Relaxed crystal structures

Ba2CaAs2 (P21/c), relaxed in r2SCAN+rVV10:
{"group": "P2_1/c", "cell": {"a": 10.063, "b": 8.459, "c": 8.335, "beta": 97.5}, "sites": [["Ba", "4e", 0.074, 0.2269, 0.0324], ["Ba", "4e", 0.3234, 0.6622, 0.9484], ["Ca", "4e", 0.376, 0.0944, 0.85], ["As", "4e", 0.1269, 0.563, 0.2399], ["As", "4e", 0.4037, 0.1084, 0.201]]}

CaIr2B2 (Fddd), relaxed in r2SCAN+rVV10:
{"group": "Fddd", "origin": 2, "cell": {"a": 5.925, "b": 9.23, "c": 10.643}, "sites": [["Ca", "8a", 0.125, 0.125, 0.125], ["Ir", "16g", 0.125, 0.125, 0.4949], ["B", "16f", 0.125, 0.4469, 0.125]]}

Tl2CaTe2 (P-3m1), relaxed in r2SCAN+rVV10:
{"group": "P-3m1", "cell": {"a": 4.509, "c": 9.997}, "sites": [["Ca", "1a", 0, 0, 0], ["Tl", "2d", "1/3", "2/3", 0.6306], ["Te", "2d", "1/3", "2/3", 0.1828]]}

CaAu2Te2 (I41/amd), relaxed in r2SCAN+rVV10:
{"group": "I4_1/amd", "origin": 2, "cell": {"a": 6.39, "c": 14.13}, "sites": [["Ca", "4a", 0, 0.75, 0.125], ["Au", "8d", 0, 0, 0.5], ["Te", "8e", 0, 0.25, 0.6447]]}

CaAu2Te2 (P-3m1), relaxed in r2SCAN+rVV10:
{"group": "P-3m1", "cell": {"a": 4.612, "c": 7.643}, "sites": [["Ca", "1a", 0, 0, 0], ["Au", "2d", "1/3", "2/3", 0.7716], ["Te", "2d", "1/3", "2/3", 0.2813]]}

Cs2CaPt2 (Ibam), relaxed in r2SCAN+rVV10:
{"group": "Ibam", "cell": {"a": 7.749, "b": 13.47, "c": 6.991}, "sites": [["Ca", "4a", 0, 0, 0.25], ["Cs", "8j", 0.1398, 0.3509, 0], ["Pt", "8j", 0.2076, 0.1057, 0]]}

CaCu2Te2 (P-3m1), relaxed in r2SCAN+rVV10:
{"group": "P-3m1", "cell": {"a": 4.336, "c": 7.207}, "sites": [["Ca", "1a", 0, 0, 0], ["Cu", "2d", "1/3", "2/3", 0.6282], ["Te", "2d", "1/3", "2/3", 0.2607]]}

CaIn2Te2 (R-3m), relaxed in r2SCAN+rVV10:
{"group": "R-3m", "cell": {"a": 4.541, "c": 26.849}, "sites": [["Ca", "3a", 0, 0, 0], ["In", "6c", 0, 0, 0.2004], ["Te", "6c", 0, 0, 0.4014]]}
